Relaxed structures: In on AlGaSb2(001)

The contact is strained to fit the semiconductor's face, in one or more orientations, and the learned potential PET-MAD chose the terminations. DFT then relaxed each cell, with the semiconductor's middle held.

A periodic cell with two interfaces (Al12Ga12In27Sb28), relaxed in r2SCAN:
79
Lattice="4.3582 4.3582 0 -8.7165 4.3582 0 2.5563 1.2759 40.389" pbc="T T T"
Al -2.179 2.179 0.772
Al 2.179 2.179 0.772
Al -2.179 6.537 0.772
Sb 0 2.179 2.316
Sb -4.358 6.537 2.316
Sb 0 6.537 2.316
Ga -4.358 4.358 3.848
Ga 0 4.358 3.848
Ga 4.358 4.358 3.848
Sb -6.537 4.358 5.38
Sb -2.179 4.358 5.38
Sb 2.179 4.358 5.38
Al -2.185 2.175 6.918
Al 2.206 2.179 6.927
Al -2.196 6.527 6.932
Sb 0.008 2.17 8.438
Sb -4.355 6.515 8.513
Sb -0.005 6.465 8.46
Ga -4.366 4.26 9.984
Ga 0.018 4.293 10.035
Ga 4.382 4.396 10.003
Sb -2.2 4.254 11.503
Sb -6.526 4.37 11.543
Sb 2.23 4.298 11.564
In -2.71 6.478 13.146
In -5.8 6.506 13.301
In -2.311 2.101 13.369
Sb -0.404 6.403 14.942
In -4.075 4.96 15.427
In -0.745 3.463 15.492
In 3.417 4.533 15.715
In 1.742 1.788 15.98
In -2.497 7.662 17.017
In 1.39 5.826 17.589
In -2.317 4.692 17.944
In 0.264 3.062 18.433
In -5.144 6.231 18.366
In -0.368 7.685 19.303
In 4.365 4.627 19.413
In -2.137 2.429 20.709
In -1.872 5.58 20.804
In 1.842 3.661 20.906
In -6.209 5.005 21.329
In -4.128 7.314 22.167
In -0.043 1.804 22.856
In -3.562 4.208 22.933
In 0.225 5.496 22.975
In 2.357 3.695 24.068
In -1.884 7.609 24.123
In -1.834 4.953 25.467
In 2.51 6.333 25.524
In -6.175 5.663 25.664
Sb -3.918 5.648 27.336
Sb 0.321 5.637 27.263
Sb 4.644 5.654 27.333
Al 0.304 7.808 28.839
Al 0.403 3.484 28.851
Al -3.998 7.827 28.864
Sb -1.825 3.459 30.358
Sb 2.553 3.452 30.421
Sb -1.831 7.829 30.425
Ga -1.819 5.622 31.919
Ga 2.549 5.655 31.919
Ga -6.168 5.64 31.956
Sb -3.983 5.634 33.472
Sb 0.367 5.634 33.455
Sb 4.72 5.638 33.469
Al 0.377 3.455 35.009
Al -3.981 7.813 35.009
Al 0.377 7.813 35.009
Sb -1.802 3.455 36.553
Sb 2.556 3.455 36.553
Sb -1.802 7.813 36.553
Ga -6.16 5.634 38.085
Ga -1.802 5.634 38.085
Ga 2.556 5.634 38.085
Sb -3.981 5.634 39.617
Sb 0.377 5.634 39.617
Sb 4.735 5.634 39.617

A periodic cell with two interfaces (Al8Ga6In22Sb17), relaxed in r2SCAN:
53
Lattice="4.3582 4.3582 0 -4.3582 4.3582 0 4.0445 -0.406 40.1631" pbc="T T T"
Al 2.179 2.179 0.772
Al 2.179 6.537 0.772
Sb 0 2.179 2.316
Sb 0 6.537 2.316
Ga 0 4.358 3.848
Ga 4.358 4.358 3.848
Sb -2.179 4.358 5.38
Sb 2.179 4.358 5.38
Al 2.194 2.215 6.942
Al 2.187 6.501 6.936
Sb 0.009 2.185 8.478
Sb 0.018 6.522 8.501
In -0.693 4.34 10.239
In 5.07 4.365 10.197
In 2.193 4.427 11.109
In 4.606 4.262 13.247
In -0.202 4.304 13.318
In 2.21 2.3 13.412
In 2.178 6.336 13.5
In 0.001 2.149 15.803
In -0.017 6.456 15.803
In -2.22 4.326 16.008
In 2.209 4.25 15.996
In 2.144 6.273 18.239
In 2.057 1.781 18.599
In -0.026 4.013 18.733
In 4.217 3.965 18.754
In 0.504 6.152 20.949
In 3.814 6.144 20.959
In 2.134 -0.002 21.349
In 2.156 3.538 21.335
In 3.328 1.776 23.593
Sb 4.725 6.108 23.719
In 4.068 3.866 25.348
In -0.278 4.018 25.323
Sb 6.256 3.903 27.099
Sb 1.885 4.006 27.109
Al 1.869 1.774 28.582
Al 1.882 6.136 28.681
Sb 4.034 1.776 30.171
Sb 4.077 6.131 30.178
Ga -0.305 3.957 31.708
Ga 4.052 3.95 31.71
Sb 6.231 3.949 33.24
Sb 1.872 3.956 33.241
Al 1.865 1.773 34.783
Al 1.865 6.131 34.783
Sb 4.045 1.773 36.327
Sb 4.045 6.131 36.327
Ga -0.314 3.952 37.859
Ga 4.045 3.952 37.859
Sb 1.865 3.952 39.391
Sb 6.224 3.952 39.391

A periodic cell with two interfaces (Al15Ga20In48Sb42), relaxed in r2SCAN:
125
Lattice="4.3582 8.7165 0 -8.7165 4.3582 0 1.6138 2.1602 38.762" pbc="T T T"
Al -2.179 2.179 0.772
Al -6.537 6.537 0.772
Al -2.179 6.537 0.772
Al 2.179 6.537 0.772
Al -2.179 10.896 0.772
Sb 0 2.179 2.316
Sb -4.358 6.537 2.316
Sb 0 6.537 2.316
Sb -4.358 10.896 2.316
Sb 0 10.896 2.316
Ga -4.358 4.358 3.848
Ga 0 4.358 3.848
Ga -4.358 8.716 3.848
Ga 0 8.717 3.848
Ga 4.358 8.716 3.848
Sb -6.537 4.358 5.38
Sb -2.179 4.358 5.38
Sb 2.179 4.358 5.38
Sb -2.179 8.716 5.38
Sb 2.179 8.716 5.38
Al -2.177 2.177 6.914
Al -6.519 6.535 6.92
Al -2.175 6.54 6.921
Al 2.191 6.538 6.933
Al -2.17 10.898 6.924
Sb 0.009 2.149 8.436
Sb 0 6.543 8.459
Sb -4.346 6.565 8.482
Sb -4.335 10.893 8.488
Sb 0.011 10.908 8.465
Ga 0.03 4.325 9.937
Ga -4.323 4.38 9.992
Ga -0.002 8.731 9.995
Ga 4.363 8.719 10.016
Ga -4.325 8.73 10.055
Sb -6.505 4.353 11.512
Sb -2.112 4.355 11.478
Sb 2.159 4.425 11.503
Sb 2.156 8.661 11.523
Sb -2.129 8.727 11.604
In -6.392 6.582 13.235
In -2.297 2.163 13.255
In -1.718 6.488 13.33
In 1.658 6.524 13.391
In -2.281 10.949 13.38
In 0.004 1.68 14.958
In -4.039 6.05 15.019
In -0.057 8.727 15.023
In -4.567 10.947 15.075
In -0.07 11.838 15.096
In -0.2 4.943 15.544
In -6.028 8.386 15.778
In -2.735 8.567 16.359
In -6.62 4.839 16.652
In 2.454 8.466 16.681
In -2.011 2.937 16.887
In -0.083 6.789 17.836
In -3.718 11.056 18.003
In -4.122 6.344 18.101
In -0.523 11.093 18.066
In 1.46 3.671 18.54
In 3.823 10.118 19.161
In -1.625 8.698 19.469
In -2.625 4.147 19.552
In 2.348 7.406 19.579
In -6.336 4.901 19.759
In -4.683 8.72 20.06
In 0.048 5.561 20.716
In -3.666 11.436 21.116
In -0.187 11.034 21.305
In -2.677 6.555 21.571
In -1.337 2.549 21.868
In 1.683 3.258 22.081
In 2.42 8.365 22.474
In -5.141 5.32 22.783
In -0.682 8.48 23.066
In -4.176 8.915 23.233
In 1.115 5.841 23.646
In -2.259 11.504 23.765
In 4.847 9.739 24.048
In -2.045 3.428 24.513
In 3.627 6.911 25.17
Sb -4.184 6.489 25.36
In -1.211 6.238 25.469
Sb -0.109 10.774 25.496
In -4.88 8.889 26.899
In 3.74 9.372 26.914
In -0.645 3.674 27.124
In -0.541 8.435 27.162
In -0.514 13.072 27.188
Sb 1.627 4.31 28.674
Sb -2.835 13.105 28.724
Sb 1.692 8.707 28.8
Sb -2.784 8.762 28.806
Sb -2.704 4.322 28.94
Ga 1.64 6.482 30.249
Ga -7.064 6.53 30.277
Ga -2.728 6.574 30.333
Ga -2.767 10.938 30.292
Ga 1.581 10.844 30.388
Sb -4.916 6.522 31.846
Sb -0.529 6.53 31.827
Sb -4.933 10.87 31.836
Sb 3.82 10.875 31.838
Sb -0.609 10.879 31.862
Al -0.565 4.339 33.382
Al -4.923 8.697 33.382
Al -0.565 8.697 33.382
Al 3.793 8.697 33.382
Al -0.565 13.056 33.382
Sb -2.744 4.339 34.926
Sb 1.614 4.339 34.926
Sb -2.744 8.697 34.926
Sb 1.614 8.697 34.926
Sb -2.744 13.056 34.926
Ga -7.103 6.518 36.458
Ga -2.744 6.518 36.458
Ga 1.614 6.518 36.458
Ga -2.744 10.877 36.458
Ga 1.614 10.877 36.458
Sb -4.923 6.518 37.99
Sb -0.565 6.518 37.99
Sb -4.924 10.877 37.99
Sb -0.565 10.877 37.99
Sb 3.793 10.877 37.99

A periodic cell with two interfaces (Al20Ga20In46Sb45), relaxed in r2SCAN:
131
Lattice="4.3582 8.7165 0 -8.7165 4.3582 0 0.271 4.3741 40.1731" pbc="T T T"
Al -2.179 2.179 0.772
Al -6.537 6.537 0.772
Al -2.179 6.537 0.772
Al 2.179 6.537 0.772
Al -2.179 10.896 0.772
Sb 0 2.179 2.316
Sb -4.358 6.537 2.316
Sb 0 6.537 2.316
Sb -4.358 10.896 2.316
Sb 0 10.896 2.316
Ga -4.358 4.358 3.848
Ga 0 4.358 3.848
Ga -4.358 8.716 3.848
Ga 0 8.717 3.848
Ga -4.358 13.075 3.848
Sb -6.537 4.358 5.38
Sb -2.179 4.358 5.38
Sb -6.537 8.716 5.38
Sb -2.179 8.716 5.38
Sb 2.179 8.716 5.38
Al -2.179 2.178 6.916
Al -6.534 6.538 6.92
Al -2.18 6.541 6.925
Al 2.167 6.536 6.922
Al -2.179 10.895 6.92
Sb 0.002 10.923 8.446
Sb 0.003 2.128 8.456
Sb -0.004 6.513 8.467
Sb -4.362 6.595 8.471
Sb -4.366 10.9 8.464
Ga 0.024 4.291 9.967
Ga -4.38 4.413 9.959
Ga 0.03 8.729 9.951
Ga -4.375 8.766 10.043
Ga -4.344 13.043 10.032
Sb -2.186 4.321 11.44
Sb 2.167 8.657 11.541
Sb -2.132 8.82 11.499
Sb -2.149 13.056 11.543
Sb -6.576 8.745 11.567
In -1.765 6.543 13.079
In 1.577 10.893 13.165
In -6.541 6.537 13.346
In 1.258 6.534 13.256
In -1.393 10.924 13.296
In -4.005 6.993 15.044
In 4.178 10.191 14.964
In -3.184 9.883 15.435
In 0.186 8.924 15.457
In -5.581 11.785 15.491
In -1.163 13.074 15.518
In -6.73 8.758 15.624
In -0.928 5.853 15.846
In -2.597 3.13 15.985
In -3.259 12.645 17.722
In -1.938 8.216 17.886
In -3.321 5.385 18.038
In -6.05 6.798 18.033
In 2.59 9.512 18.015
In -0.209 3.626 18.057
In 1.192 6.739 18.121
In -0.51 10.982 18.084
In -4.631 9.837 18.225
In -0.99 5.965 20.312
In 1.692 11.697 20.263
In -3.939 14.566 20.434
In -4.052 7.396 20.522
In -1.221 13.093 20.492
In 0.381 8.804 20.592
In -6.845 8.878 20.617
In -2.467 10.188 20.738
In -5.454 11.776 20.703
In -0.498 3.706 22.587
In -3.268 5.066 22.606
In -1.821 7.894 22.986
In 2.43 9.599 23.003
In -4.864 9.582 23.053
In -3.259 12.248 23.087
In -6.24 6.537 23.155
In -0.447 11.145 23.543
In 1.033 6.302 23.633
In 0.278 8.74 25.258
In -4.059 7.903 25.384
In -4.13 13.955 25.39
In 0.284 3.818 25.474
In -4.118 4.943 25.458
Sb -1.918 4.388 27.136
Sb -6.195 8.724 27.103
Sb -1.907 8.712 27.077
Sb 2.453 8.762 27.089
Sb -1.988 13.105 27.093
Al -6.237 10.925 28.613
Al -1.943 10.904 28.606
Al -6.267 6.554 28.666
Al -1.85 6.57 28.66
Al 2.383 10.914 28.656
Sb -4.064 6.553 30.183
Sb 0.316 6.556 30.193
Sb -4.088 10.913 30.188
Sb 0.221 10.917 30.191
Sb -4.115 15.277 30.178
Ga 0.276 4.37 31.718
Ga -4.084 8.725 31.715
Ga 0.27 8.736 31.719
Ga -4.093 13.103 31.711
Ga 0.265 13.098 31.72
Sb -6.262 8.731 33.249
Sb 2.449 8.735 33.249
Sb -1.915 13.093 33.248
Sb 2.45 13.091 33.246
Sb -1.908 8.731 33.25
Al -1.908 6.553 34.793
Al -6.266 10.911 34.793
Al -1.908 10.911 34.793
Al 2.45 10.911 34.793
Al -1.908 15.27 34.793
Sb -4.087 6.553 36.337
Sb 0.271 6.553 36.337
Sb -4.087 10.911 36.337
Sb 0.271 10.911 36.337
Sb -4.087 15.27 36.337
Ga 0.271 4.374 37.869
Ga -4.087 8.732 37.869
Ga 0.271 8.732 37.869
Ga -4.087 13.091 37.869
Ga 0.271 13.091 37.869
Sb -6.266 8.732 39.401
Sb -1.908 8.732 39.401
Sb 2.45 8.732 39.401
Sb -1.908 13.091 39.401
Sb 2.45 13.091 39.401
